Relaxed crystal structures

YZr4Ru5 (P4/mmm), relaxed in r2SCAN:
{"group": "P4/mmm", "cell": {"a": 3.28, "c": 16.551}, "sites": [["Y", "1a", 0, 0, 0], ["Zr", "2g", 0, 0, 0.203], ["Zr", "2g", 0, 0, 0.4012], ["Ru", "1d", 0.5, 0.5, 0.5], ["Ru", "2h", 0.5, 0.5, 0.1131], ["Ru", "2h", 0.5, 0.5, 0.3055]]}

YZr4Ru5 (R-3m), relaxed in r2SCAN:
{"group": "R-3m", "cell": {"a": 4.642, "c": 28.549}, "sites": [["Y", "3a", 0, 0, 0], ["Zr", "6c", 0, 0, 0.1998], ["Zr", "6c", 0, 0, 0.4009], ["Ru", "6c", 0, 0, 0.1028], ["Ru", "6c", 0, 0, 0.2969], ["Ru", "3b", 0, 0, 0.5]]}

NdZrIr (P4/nmm), relaxed in r2SCAN:
{"group": "P4/nmm", "origin": 2, "cell": {"a": 4.658, "c": 6.72}, "sites": [["Nd", "2c", 0.25, 0.25, 0.3716], ["Zr", "2a", 0.75, 0.25, 0], ["Ir", "2c", 0.25, 0.25, 0.797]]}

NdZrIr (Pnma), relaxed in r2SCAN:
{"group": "Pnma", "cell": {"a": 7.23, "b": 4.646, "c": 8.395}, "sites": [["Nd", "4c", 0.0154, 0.25, 0.6778], ["Zr", "4c", 0.1376, 0.25, 0.0781], ["Ir", "4c", 0.2773, 0.25, 0.4167]]}

Zr4PdGa (P4/mcc), relaxed in r2SCAN:
{"group": "P4/mcc", "cell": {"a": 6.721, "c": 5.396}, "sites": [["Zr", "8m", 0.1572, 0.6566, 0], ["Pd", "2a", 0, 0, 0.25], ["Ga", "2c", 0.5, 0.5, 0.25]]}
